Relaxed structures from a DFT study of these cases:
- WCl5 adsorbed on a full inhibitor layer of acetic acid (bound by AcOH + OH* → C2H3O2* + H2O; 5.4 per nm²) on amorphous Al2O3 with 7.2 OH per nm²
- the reaction [C2H3O2]* + WCl5 → Cl* + [C2H3O2]WCl4* at a full inhibitor layer of acetic acid (bound by AcOH + OH* → C2H3O2* + H2O; 5.4 per nm²) on amorphous Al2O3 with 7.2 OH per nm²
- the reaction O-H* + WCl5 → O-WCl4* + HCl at a full inhibitor layer of acetic acid (bound by AcOH + OH* → C2H3O2* + H2O; 5.4 per nm²) on amorphous Al2O3 with 7.2 OH per nm²
- WCl5 adsorbed on a full inhibitor layer of acetic acid (bound by AcOH + OH* → C2H3O2* + H2O; 5.4 per nm²), less one molecule per cell, on amorphous Al2O3 with 7.2 OH per nm²
- the reaction [C2H3O2]* + WCl5 → Cl* + [C2H3O2]WCl4* at a full inhibitor layer of acetic acid (bound by AcOH + OH* → C2H3O2* + H2O; 5.4 per nm²), less one molecule per cell, on amorphous Al2O3 with 7.2 OH per nm²
- the reaction O-H* + WCl5 → O-WCl4* + HCl at a full inhibitor layer of acetic acid (bound by AcOH + OH* → C2H3O2* + H2O; 5.4 per nm²), less one molecule per cell, on amorphous Al2O3 with 7.2 OH per nm²

They can include metastable forms and reference structures, such as a clean host or a free molecule. Learned potentials proposed many of the starting structures, and made any amorphous part.

A slab (Al36C12Cl5H26O67W, net moment 1 μB), relaxed in r2SCAN+rVV10 with the first 52 atoms held:
147
Lattice="10.3634 0 0 -0.0736 10.699 0 0 0 30" pbc="T T F"
H 0.559 4.656 6
H 9.607 0.713 6.199
H 5.632 10.403 6.731
O 0.467 5.129 6.829
O 9.748 10.666 6.761
H 9.216 6.821 7.071
O 5.081 10.394 7.52
H 5.85 3.325 7.611
H 1.074 0.032 7.696
O 8.667 6.339 7.703
O 9.895 2.857 7.856
O 7.309 9.059 7.923
O 7.394 1.112 8.008
O 5.21 2.731 8.013
O 2.407 3.369 8.13
Al 9.449 4.684 8.081
Al 1.776 5.05 8.104
O 2.843 6.349 8.106
Al 8.641 10.293 8.097
O 1.708 0.529 8.281
Al 1.059 2.227 8.485
Al 5.694 1.061 8.626
O 7.882 4.029 8.639
O 9.609 8.793 8.656
Al 8.473 2.212 8.85
Al 5.698 9.097 8.78
Al 8.071 7.672 8.858
O 3.776 9.044 9.201
Al 3.864 3.176 9.336
O 0.419 4.942 9.326
O 9.387 0.712 9.424
Al 3.141 7.388 9.432
O 4.031 1.361 9.509
O 6.329 7.542 9.528
Al 2.936 10.63 9.5
O 5.972 10.427 9.972
Al 6.879 4.149 10.114
O 0.801 2.328 10.245
O 5.134 4.168 10.174
Al 10.305 8.272 10.16
O 1.593 7.613 10.329
O 9.011 7.104 10.36
O 7.605 2.534 10.503
O 2.728 4.054 10.619
Al 0.226 0.58 10.739
O 4.096 6.629 10.674
Al 0.954 4.024 10.781
O 1.936 10.629 10.955
O 7.274 5.504 11.122
Al 5.875 6.843 11.183
O 9.971 9.604 11.252
Al 4.009 4.947 11.604
Al 5.896 10.141 11.622
Al 8.891 5.905 11.669
O 10.041 4.526 11.911
Al 8.069 1.895 12.085
Al 2.003 7.327 12.117
O 6.404 8.489 12.114
O 9.739 1.291 12.231
O 6.907 0.636 12.519
O 2.438 5.672 12.558
O 5.286 5.936 12.626
O 4.457 10.616 12.564
Al 2.576 10.471 12.686
O 0.343 7.509 12.759
O 4.417 3.649 12.906
Al 10.072 9.153 12.931
O 2.896 8.611 13.035
O 7.705 3.248 13.152
O 2.35 1.483 13.325
O 8.596 5.943 13.409
O 0.886 10.261 13.557
Al 0.441 1.279 13.711
Al 6.062 3.558 13.711
Al 9.486 4.327 13.785
Al 6.943 8.583 13.843
Al 5.645 0.47 13.913
O 8.717 8.593 13.93
Al 3.562 2.518 14.066
O 0.147 2.92 14.26
Al 2.13 5.395 14.286
Al 5.093 6.163 14.335
Al 9.694 6.971 14.432
O 5.332 2.076 14.464
O 0.433 5.535 14.601
O 5.484 7.869 14.58
Al 3.671 8.347 14.664
O 6.771 10.135 14.731
O 3.421 6.502 14.835
O 2.728 3.839 14.963
O 6.11 4.866 14.955
O 4.133 10.263 15.066
O 9.484 0.899 15.217
O 8.69 4.033 15.487
O 0.454 8.053 15.469
H 2.188 3.535 15.716
O 8.418 6.722 15.837
Al 8.071 10.641 15.803
O 3.343 1.418 15.924
Al 9.67 2.607 15.872
Al 7.517 5.188 16.026
O 2.51 8.6 16.044
C 3.862 0.317 16.111
C 1.348 8.174 16.337
H 8.266 7.524 16.372
H 1.062 0.147 16.769
O 7.141 1.054 16.82
O 0.858 2.732 16.861
O 8.329 9.253 16.926
O 5.824 6.645 17.221
O 8.765 2.378 17.519
C 4.194 10.551 17.464
H 5.287 10.59 17.468
H 3.9 9.52 17.643
C 7.642 1.853 17.696
O 7.068 4.896 17.728
C 1.005 0.523 17.787
C 1.195 1.99 17.839
H 0.56 6.895 17.825
C 1.063 7.861 17.763
Cl 2.93 4.954 18.031
C 6.209 5.828 18.065
H 10.36 0.341 18.174
H 3.893 0.523 18.232
H 0.379 8.609 18.166
C 8.371 9.347 18.254
H 1.972 7.842 18.357
H 1.704 0.023 18.451
H 8.479 7.185 18.459
H 5.871 2.559 18.595
O 8.53 10.406 18.834
C 6.837 2.155 18.905
O 1.672 2.453 18.908
C 8.193 8.073 19.016
Cl 10.157 4.862 19.099
H 7.134 8.003 19.267
H 6.653 1.225 19.444
H 7.351 2.87 19.539
C 5.797 5.834 19.496
H 5.286 4.899 19.725
H 5.132 6.665 19.713
H 8.753 8.127 19.947
W 1.859 4.192 19.968
H 6.686 5.865 20.13
Cl 3.81 3.242 20.815
Cl 2.229 6.197 20.979
Cl 0.705 3.158 21.652

A slab (Al36C12H26O67), relaxed in r2SCAN+rVV10 with the first 52 atoms held:
141
Lattice="10.3634 0 0 -0.0736 10.699 0 0 0 27.5" pbc="T T F"
H 0.559 4.656 6
H 9.607 0.713 6.199
H 5.632 10.403 6.731
O 0.467 5.129 6.829
O 9.748 10.666 6.761
H 9.216 6.821 7.071
O 5.081 10.394 7.52
H 5.85 3.325 7.611
H 1.074 0.032 7.696
O 8.667 6.339 7.703
O 9.895 2.857 7.856
O 7.309 9.059 7.923
O 7.394 1.112 8.008
O 5.21 2.731 8.013
O 2.407 3.369 8.13
Al 9.449 4.684 8.081
Al 1.776 5.05 8.104
O 2.843 6.349 8.106
Al 8.641 10.293 8.097
O 1.708 0.529 8.281
Al 1.059 2.227 8.485
Al 5.694 1.061 8.626
O 7.882 4.029 8.639
O 9.609 8.793 8.656
Al 8.473 2.212 8.85
Al 5.698 9.097 8.78
Al 8.071 7.672 8.858
O 3.776 9.044 9.201
Al 3.864 3.176 9.336
O 0.419 4.942 9.326
O 9.387 0.712 9.424
Al 3.141 7.388 9.432
O 4.031 1.361 9.509
O 6.329 7.542 9.528
Al 2.936 10.63 9.5
O 5.972 10.427 9.972
Al 6.879 4.149 10.114
O 0.801 2.328 10.245
O 5.134 4.168 10.174
Al 10.305 8.272 10.16
O 1.593 7.613 10.329
O 9.011 7.104 10.36
O 7.605 2.534 10.503
O 2.728 4.054 10.619
Al 0.226 0.58 10.739
O 4.096 6.629 10.674
Al 0.954 4.024 10.781
O 1.936 10.629 10.955
O 7.274 5.504 11.122
Al 5.875 6.843 11.183
O 9.971 9.604 11.252
Al 4.009 4.947 11.604
Al 5.891 10.151 11.625
Al 8.89 5.903 11.668
O 10.038 4.525 11.906
Al 8.074 1.896 12.085
Al 2.004 7.331 12.117
O 6.403 8.5 12.12
O 9.738 1.284 12.236
O 6.905 0.644 12.523
O 2.441 5.676 12.549
O 5.286 5.941 12.627
O 4.46 10.623 12.576
Al 2.576 10.476 12.684
O 0.342 7.508 12.76
O 4.427 3.641 12.895
Al 10.075 9.151 12.932
O 2.897 8.614 13.039
O 7.71 3.249 13.156
O 2.354 1.485 13.319
O 8.592 5.932 13.411
O 0.889 10.261 13.545
Al 0.452 1.278 13.718
Al 6.06 3.557 13.704
Al 9.48 4.312 13.781
Al 6.942 8.616 13.847
Al 5.652 0.484 13.926
O 8.715 8.587 13.933
Al 3.555 2.528 14.071
O 0.16 2.927 14.235
Al 2.136 5.386 14.271
Al 5.099 6.176 14.335
Al 9.686 6.959 14.426
O 5.33 2.085 14.487
O 0.438 5.538 14.598
O 5.492 7.885 14.587
Al 3.672 8.359 14.669
O 3.423 6.51 14.83
O 6.803 10.175 14.754
O 6.113 4.869 14.943
O 2.729 3.848 14.953
O 4.144 10.253 15.071
O 9.56 0.921 15.265
O 0.449 8.068 15.448
O 8.705 4.01 15.505
H 2.097 3.544 15.667
Al 8.148 10.638 15.81
O 3.295 1.397 15.899
Al 9.781 2.642 15.909
O 8.429 6.683 15.866
Al 7.519 5.154 16.017
C 3.792 0.291 16.095
O 2.494 8.595 16.051
H 8.223 7.509 16.345
C 1.388 7.999 16.269
O 0.972 3.033 16.743
O 8.35 9.181 16.849
O 7.302 0.974 16.989
O 5.71 6.582 17.171
C 1.256 7.224 17.537
H 4.311 9.465 17.5
C 3.995 10.504 17.479
O 8.889 2.419 17.572
H 2.102 6.538 17.628
H 0.325 6.663 17.553
O 6.949 4.829 17.696
C 7.828 1.805 17.811
H 4.878 0.436 17.857
C 1.586 3.032 17.916
C 5.975 5.668 17.957
C 8.722 9.274 18.118
H 3.121 10.661 18.109
O 2.452 3.851 18.167
H 0.877 1.047 18.404
H 1.298 7.916 18.382
H 8.606 7.161 18.52
O 9.314 10.242 18.559
C 1.176 1.971 18.897
H 6.094 2.361 18.88
H 4.386 4.746 18.985
H 7.213 8.093 19.022
C 8.304 8.108 18.97
C 7.109 2.027 19.098
C 5.207 5.435 19.217
H 0.3 2.321 19.446
H 7.049 1.076 19.632
H 1.984 1.803 19.607
H 4.766 6.367 19.565
H 7.618 2.772 19.7
H 5.833 4.986 19.986
H 8.726 8.201 19.967

A slab (Al36C12H26O67), relaxed in r2SCAN+rVV10 with the first 52 atoms held:
141
Lattice="10.3634 0 0 -0.0736 10.699 0 0 0 27.5" pbc="T T F"
H 0.559 4.656 6
H 9.607 0.713 6.199
H 5.632 10.403 6.731
O 0.467 5.129 6.829
O 9.748 10.666 6.761
H 9.216 6.821 7.071
O 5.081 10.394 7.52
H 5.85 3.325 7.611
H 1.074 0.032 7.696
O 8.667 6.339 7.703
O 9.895 2.857 7.856
O 7.309 9.059 7.923
O 7.394 1.112 8.008
O 5.21 2.731 8.013
O 2.407 3.369 8.13
Al 9.449 4.684 8.081
Al 1.776 5.05 8.104
O 2.843 6.349 8.106
Al 8.641 10.293 8.097
O 1.708 0.529 8.281
Al 1.059 2.227 8.485
Al 5.694 1.061 8.626
O 7.882 4.029 8.639
O 9.609 8.793 8.656
Al 8.473 2.212 8.85
Al 5.698 9.097 8.78
Al 8.071 7.672 8.858
O 3.776 9.044 9.201
Al 3.864 3.176 9.336
O 0.419 4.942 9.326
O 9.387 0.712 9.424
Al 3.141 7.388 9.432
O 4.031 1.361 9.509
O 6.329 7.542 9.528
Al 2.936 10.63 9.5
O 5.972 10.427 9.972
Al 6.879 4.149 10.114
O 0.801 2.328 10.245
O 5.134 4.168 10.174
Al 10.305 8.272 10.16
O 1.593 7.613 10.329
O 9.011 7.104 10.36
O 7.605 2.534 10.503
O 2.728 4.054 10.619
Al 0.226 0.58 10.739
O 4.096 6.629 10.674
Al 0.954 4.024 10.781
O 1.936 10.629 10.955
O 7.274 5.504 11.122
Al 5.875 6.843 11.183
O 9.971 9.604 11.252
Al 4.009 4.947 11.604
Al 5.892 10.156 11.625
Al 8.891 5.903 11.668
O 10.044 4.53 11.91
Al 8.079 1.902 12.086
Al 2.009 7.333 12.12
O 6.4 8.499 12.111
O 9.744 1.291 12.234
O 6.913 0.647 12.519
O 2.446 5.676 12.563
O 5.281 5.94 12.631
O 4.463 10.632 12.581
Al 2.577 10.491 12.682
O 0.347 7.512 12.765
O 4.446 3.614 12.856
Al 10.079 9.159 12.935
O 2.897 8.628 13.035
O 7.721 3.261 13.153
O 2.354 1.505 13.314
O 8.596 5.936 13.412
O 0.891 10.274 13.55
Al 0.458 1.292 13.716
Al 6.064 3.572 13.688
Al 9.48 4.315 13.785
Al 6.939 8.605 13.836
Al 5.663 0.495 13.923
O 8.714 8.587 13.928
Al 3.573 2.531 14.079
O 0.142 2.925 14.253
Al 2.139 5.393 14.288
Al 5.075 6.184 14.336
Al 9.691 6.964 14.423
O 5.362 2.098 14.483
O 0.44 5.539 14.614
O 5.483 7.89 14.577
Al 3.669 8.38 14.668
O 6.792 10.157 14.738
O 3.405 6.547 14.842
O 6.103 4.883 14.941
O 2.868 3.913 14.964
O 4.147 10.276 15.089
O 9.508 0.912 15.257
O 0.448 8.077 15.441
O 8.694 4.03 15.508
Al 8.118 10.613 15.81
O 3.322 1.458 15.852
Al 9.704 2.615 15.903
O 8.429 6.699 15.864
H 2.756 3.856 15.967
Al 7.509 5.178 16.005
O 2.487 8.635 16.045
C 3.77 0.336 16.081
H 8.237 7.528 16.349
C 1.369 8.078 16.283
O 0.83 2.857 16.859
O 8.358 9.172 16.863
O 7.199 0.89 16.982
O 5.662 6.64 17.17
O 8.716 2.413 17.532
O 2.494 4.133 17.527
C 3.849 10.565 17.489
C 1.195 7.434 17.619
H 4.267 9.564 17.552
C 1.364 3.653 17.711
O 6.931 4.901 17.691
H 0.267 6.869 17.654
C 7.678 1.771 17.778
H 2.047 6.774 17.804
C 5.949 5.731 17.95
H 4.586 0.579 17.981
H 2.88 10.611 17.989
C 8.714 9.307 18.135
H 1.192 8.208 18.391
H 8.51 7.198 18.555
O 9.295 10.288 18.555
H 10.013 4.473 18.673
H 5.945 2.434 18.783
C 6.924 2.025 19.041
C 0.583 3.981 18.955
H 4.333 4.842 18.953
C 8.286 8.162 19.013
H 7.199 8.209 19.122
C 5.181 5.485 19.212
H 0.297 3.056 19.457
H 6.772 1.08 19.565
H 1.162 4.62 19.618
H 4.779 6.422 19.593
H 7.455 2.735 19.667
H 5.791 4.986 19.962
H 8.757 8.239 19.989

A slab (Al36C12Cl4H25O67W, net moment 1 μB), relaxed in r2SCAN+rVV10 with the first 52 atoms held:
145
Lattice="10.3634 0 0 -0.0736 10.699 0 0 0 30" pbc="T T F"
H 0.559 4.656 6
H 9.607 0.713 6.199
H 5.632 10.403 6.731
O 0.467 5.129 6.829
O 9.748 10.666 6.761
H 9.216 6.821 7.071
O 5.081 10.394 7.52
H 5.85 3.325 7.611
H 1.074 0.032 7.696
O 8.667 6.339 7.703
O 9.895 2.857 7.856
O 7.309 9.059 7.923
O 7.394 1.112 8.008
O 5.21 2.731 8.013
O 2.407 3.369 8.13
Al 9.449 4.684 8.081
Al 1.776 5.05 8.104
O 2.843 6.349 8.106
Al 8.641 10.293 8.097
O 1.708 0.529 8.281
Al 1.059 2.227 8.485
Al 5.694 1.061 8.626
O 7.882 4.029 8.639
O 9.609 8.793 8.656
Al 8.473 2.212 8.85
Al 5.698 9.097 8.78
Al 8.071 7.672 8.858
O 3.776 9.044 9.201
Al 3.864 3.176 9.336
O 0.419 4.942 9.326
O 9.387 0.712 9.424
Al 3.141 7.388 9.432
O 4.031 1.361 9.509
O 6.329 7.542 9.528
Al 2.936 10.63 9.5
O 5.972 10.427 9.972
Al 6.879 4.149 10.114
O 0.801 2.328 10.245
O 5.134 4.168 10.174
Al 10.305 8.272 10.16
O 1.593 7.613 10.329
O 9.011 7.104 10.36
O 7.605 2.534 10.503
O 2.728 4.054 10.619
Al 0.226 0.58 10.739
O 4.096 6.629 10.674
Al 0.954 4.024 10.781
O 1.936 10.629 10.955
O 7.274 5.504 11.122
Al 5.875 6.843 11.183
O 9.971 9.604 11.252
Al 4.009 4.947 11.604
Al 5.927 10.138 11.612
Al 8.877 5.876 11.668
O 10.026 4.511 11.916
Al 8.109 1.933 12.082
Al 2.049 7.341 12.089
O 6.41 8.493 12.075
O 9.781 1.331 12.209
O 6.987 0.631 12.482
O 2.406 5.666 12.507
O 4.505 10.678 12.551
O 5.305 5.902 12.696
Al 2.637 10.484 12.666
O 4.426 3.594 12.814
O 0.421 7.622 12.803
O 2.903 8.651 12.958
Al 10.036 9.258 12.96
O 7.74 3.293 13.143
O 2.393 1.563 13.157
O 8.595 5.975 13.436
Al 0.626 1.418 13.535
Al 6.054 3.65 13.613
O 0.871 10.358 13.609
Al 5.739 0.569 13.825
Al 6.893 8.613 13.827
Al 9.376 4.318 13.895
O 8.675 8.552 13.868
Al 3.6 2.53 14.05
Al 2.133 5.353 14.236
Al 9.841 6.983 14.215
O 5.386 2.124 14.44
O 0.035 2.819 14.361
O 0.424 5.485 14.527
Al 5.132 6.187 14.53
O 5.402 7.93 14.47
Al 3.564 8.306 14.63
O 6.641 10.141 14.731
O 3.362 6.503 14.761
O 2.752 3.84 14.915
O 6.13 4.778 14.968
O 3.868 10.154 15.002
O 8.958 0.944 15.59
O 8.624 4.075 15.595
O 3.251 1.428 15.678
O 0.009 7.847 15.695
O 2.133 8.485 15.838
C 3.532 0.252 15.948
Al 9.489 2.548 15.905
H 2.433 3.624 15.871
Al 7.65 10.609 16.106
C 0.996 8.29 16.349
Al 7.098 4.444 16.487
O 5.185 6.62 16.597
O 7.827 9.173 17.099
O 6.446 0.716 17.16
O 7.254 2.747 17.187
O 0.15 2.504 17.325
O 2.228 3.33 17.335
C 3.387 10.489 17.358
O 5.542 4.642 17.509
C 4.907 5.744 17.455
H 3.725 9.465 17.477
C 6.484 1.867 17.682
H 2.363 10.591 17.71
O 7.953 5.5 17.806
C 0.727 8.643 17.771
H 0.314 9.658 17.804
C 1.307 2.699 17.865
H 2.878 6.137 17.859
H 4.07 0.463 17.953
H -0.046 7.993 18.168
C 3.803 5.995 18.424
H 1.62 8.585 18.385
C 7.707 9.452 18.403
H 4.658 2.505 18.494
H 6.502 7.707 18.743
H 5.655 9.236 18.719
C 5.627 2.147 18.861
Cl 0.466 5.386 18.97
H 4.007 6.922 18.963
O 8.403 10.284 18.952
H 3.676 5.177 19.126
C 6.566 8.742 19.068
C 1.484 2.1 19.229
H 0.831 1.24 19.371
H 5.495 1.236 19.443
H 2.528 1.849 19.404
H 6.047 2.943 19.469
W 8.546 5.405 19.452
H 1.191 2.856 19.959
H 6.631 8.807 20.149
Cl 8.778 3.269 20.214
Cl 6.51 5.433 20.596
Cl 9.031 7.343 20.579

A slab (Al36C12Cl5H26O67W, net moment 1 μB), relaxed in r2SCAN+rVV10 with the first 52 atoms held:
147
Lattice="10.3634 0 0 -0.0736 10.699 0 0 0 30" pbc="T T F"
H 0.559 4.656 6
H 9.607 0.713 6.199
H 5.632 10.403 6.731
O 0.467 5.129 6.829
O 9.748 10.666 6.761
H 9.216 6.821 7.071
O 5.081 10.394 7.52
H 5.85 3.325 7.611
H 1.074 0.032 7.696
O 8.667 6.339 7.703
O 9.895 2.857 7.856
O 7.309 9.059 7.923
O 7.394 1.112 8.008
O 5.21 2.731 8.013
O 2.407 3.369 8.13
Al 9.449 4.684 8.081
Al 1.776 5.05 8.104
O 2.843 6.349 8.106
Al 8.641 10.293 8.097
O 1.708 0.529 8.281
Al 1.059 2.227 8.485
Al 5.694 1.061 8.626
O 7.882 4.029 8.639
O 9.609 8.793 8.656
Al 8.473 2.212 8.85
Al 5.698 9.097 8.78
Al 8.071 7.672 8.858
O 3.776 9.044 9.201
Al 3.864 3.176 9.336
O 0.419 4.942 9.326
O 9.387 0.712 9.424
Al 3.141 7.388 9.432
O 4.031 1.361 9.509
O 6.329 7.542 9.528
Al 2.936 10.63 9.5
O 5.972 10.427 9.972
Al 6.879 4.149 10.114
O 0.801 2.328 10.245
O 5.134 4.168 10.174
Al 10.305 8.272 10.16
O 1.593 7.613 10.329
O 9.011 7.104 10.36
O 7.605 2.534 10.503
O 2.728 4.054 10.619
Al 0.226 0.58 10.739
O 4.096 6.629 10.674
Al 0.954 4.024 10.781
O 1.936 10.629 10.955
O 7.274 5.504 11.122
Al 5.875 6.843 11.183
O 9.971 9.604 11.252
Al 4.009 4.947 11.604
Al 5.874 10.164 11.63
Al 8.895 5.884 11.671
O 10.039 4.496 11.913
Al 8.07 1.878 12.086
Al 2.011 7.308 12.1
O 6.39 8.509 12.108
O 9.743 1.288 12.257
O 6.868 0.666 12.533
O 2.426 5.642 12.532
O 4.433 10.629 12.574
O 4.525 3.581 12.738
O 5.262 5.947 12.654
Al 2.557 10.448 12.685
O 0.359 7.494 12.776
Al 10.073 9.136 12.925
O 2.902 8.604 12.97
O 7.752 3.213 13.203
O 2.336 1.46 13.328
O 8.586 5.872 13.416
O 0.871 10.244 13.565
Al 6.08 3.503 13.693
Al 0.423 1.257 13.768
Al 3.582 2.551 13.825
Al 9.487 4.272 13.805
Al 6.941 8.6 13.839
O 8.707 8.547 13.873
Al 5.598 0.438 13.971
O 0.209 2.92 14.325
Al 2.112 5.386 14.258
Al 5.091 6.16 14.394
Al 9.655 6.951 14.41
O 5.226 2.062 14.464
O 0.411 5.521 14.575
O 5.487 7.875 14.561
Al 3.666 8.348 14.602
O 6.823 10.163 14.732
O 2.865 3.844 14.815
O 3.383 6.52 14.791
O 6.104 4.8 14.926
O 4.161 10.18 15.05
O 9.546 0.957 15.319
O 8.685 3.936 15.644
O 0.273 7.973 15.633
H 2.391 3.589 15.652
O 8.269 6.717 15.741
O 2.347 8.667 15.813
Al 8.158 0.027 15.853
Al 9.869 2.664 16.024
Al 7.499 5.131 15.994
C 3.883 0.03 16.246
O 3.242 1.055 16.276
H 8.122 7.477 16.325
C 1.357 8.012 16.261
O 7.047 1.26 16.613
H 5.278 3.017 16.859
O 5.135 6.523 16.915
O 8.183 9.303 16.929
Cl 1.163 3.793 17.125
H 5.434 9.944 17.371
H 3.987 8.988 17.474
C 4.346 10.016 17.45
O 6.851 5.298 17.639
H 2.509 6.833 17.576
C 1.53 7.317 17.568
H 0.746 6.587 17.741
C 6.596 1.594 17.751
O 9.45 2 17.792
C 5.493 2.585 17.832
C 5.774 6.01 17.837
C 9.025 9.084 17.935
H 1.601 1.133 17.977
O 10.003 9.776 18.135
H 4.597 2.082 18.201
H 8.895 6.971 18.229
H 1.51 8.073 18.358
H 4.065 10.528 18.368
H 5.767 3.343 18.562
O 7.042 1.046 18.797
C 10.035 1.557 18.804
C 8.678 7.891 18.775
C 1.13 1.302 18.94
H 7.613 7.895 19.002
C 5.337 6.148 19.265
H 1.581 2.187 19.395
H 4.668 6.999 19.375
H 4.789 5.242 19.542
H 1.267 0.453 19.604
H 9.253 7.9 19.696
O 9.369 1.322 19.89
H 6.186 6.222 19.941
Cl 7.835 3.753 20.173
W 7.612 1.499 20.735
Cl 7.503 9.909 21.076
Cl 5.39 1.774 21.202
Cl 8.324 1.877 22.846

A slab (Al36C10Cl5H24O66W, net moment 1 μB), relaxed in r2SCAN+rVV10 with the first 52 atoms held:
142
Lattice="10.3634 0 0 -0.0736 10.699 0 0 0 30" pbc="T T F"
H 0.559 4.656 6
H 9.607 0.713 6.199
H 5.632 10.403 6.731
O 0.467 5.129 6.829
O 9.748 10.666 6.761
H 9.216 6.821 7.071
O 5.081 10.394 7.52
H 5.85 3.325 7.611
H 1.074 0.032 7.696
O 8.667 6.339 7.703
O 9.895 2.857 7.856
O 7.309 9.059 7.923
O 7.394 1.112 8.008
O 5.21 2.731 8.013
O 2.407 3.369 8.13
Al 9.449 4.684 8.081
Al 1.776 5.05 8.104
O 2.843 6.349 8.106
Al 8.641 10.293 8.097
O 1.708 0.529 8.281
Al 1.059 2.227 8.485
Al 5.694 1.061 8.626
O 7.882 4.029 8.639
O 9.609 8.793 8.656
Al 8.473 2.212 8.85
Al 5.698 9.097 8.78
Al 8.071 7.672 8.858
O 3.776 9.044 9.201
Al 3.864 3.176 9.336
O 0.419 4.942 9.326
O 9.387 0.712 9.424
Al 3.141 7.388 9.432
O 4.031 1.361 9.509
O 6.329 7.542 9.528
Al 2.936 10.63 9.5
O 5.972 10.427 9.972
Al 6.879 4.149 10.114
O 0.801 2.328 10.245
O 5.134 4.168 10.174
Al 10.305 8.272 10.16
O 1.593 7.613 10.329
O 9.011 7.104 10.36
O 7.605 2.534 10.503
O 2.728 4.054 10.619
Al 0.226 0.58 10.739
O 4.096 6.629 10.674
Al 0.954 4.024 10.781
O 1.936 10.629 10.955
O 7.274 5.504 11.122
Al 5.875 6.843 11.183
O 9.971 9.604 11.252
Al 4.009 4.947 11.604
Al 5.889 10.175 11.635
Al 8.892 5.908 11.682
O 10.042 4.513 11.93
Al 8.076 1.853 12.106
Al 1.976 7.303 12.101
O 6.37 8.49 12.116
O 9.762 1.27 12.289
O 2.434 5.659 12.547
O 4.413 10.595 12.516
O 6.845 0.673 12.566
O 5.273 5.942 12.617
O 0.291 7.469 12.727
Al 2.564 10.401 12.676
O 4.521 3.632 12.804
Al 10.042 9.135 12.92
O 2.879 8.533 13.029
O 2.349 1.434 13.241
O 7.719 3.203 13.213
O 8.565 5.9 13.432
O 0.891 10.181 13.559
Al 3.518 2.574 13.783
Al 6.065 3.453 13.757
Al 9.486 4.286 13.787
Al 6.9 8.549 13.833
Al 0.482 1.174 13.879
O 8.683 8.569 13.923
Al 5.442 0.373 14.017
Al 2.112 5.393 14.269
Al 5.068 6.12 14.307
O 0.178 2.882 14.351
Al 9.674 6.957 14.417
O 5.131 2.036 14.508
O 0.412 5.514 14.589
O 5.495 7.786 14.642
H 1.539 3.319 14.703
O 2.508 3.712 14.716
Al 3.643 8.33 14.687
O 6.679 10.078 14.717
O 3.416 6.431 14.867
O 6.079 4.821 14.974
O 4.024 10.138 14.96
O 9.289 0.898 15.16
O 0.461 8.014 15.433
O 8.71 4.023 15.504
H 3.328 10.586 15.472
O 1.673 0.973 15.743
O 8.381 6.725 15.845
Al 7.989 10.542 15.781
Al 9.536 2.514 15.932
Al 7.533 5.177 15.949
O 2.499 8.517 16.108
C 1.335 8.074 16.332
H 8.255 7.53 16.395
C 1.522 1.564 16.84
O 7.01 0.766 16.943
O 8.331 9.159 16.885
O 0.596 2.427 17.047
O 8.386 2.422 17.454
O 6.947 5.126 17.619
H 3.269 0.65 17.697
C 7.374 1.724 17.698
C 1.055 7.602 17.715
H 0.019 7.305 17.833
H 1.71 6.747 17.913
C 2.422 1.265 17.994
C 8.857 9.517 18.058
H 9.485 5.214 18.181
O 9.512 10.536 18.173
Cl 5.118 7.705 18.4
H 1.328 8.373 18.435
H 2.758 2.195 18.453
Cl 3.84 4.781 18.482
H 5.745 2.737 18.579
H 1.827 0.731 18.739
C 7.431 5.224 18.792
C 6.522 2.026 18.883
H 8.32 7.607 18.893
C 8.88 4.973 19.055
H 6.029 1.123 19.236
H 9.02 3.906 19.237
C 8.517 8.627 19.211
H 7.104 2.483 19.681
H 7.589 8.996 19.658
O 6.698 5.515 19.767
H 9.211 5.527 19.93
H 9.299 8.66 19.966
W 4.746 6.196 20.127
Cl 2.675 6.994 20.675
Cl 4.701 4.477 21.632
Cl 5.736 7.619 21.65
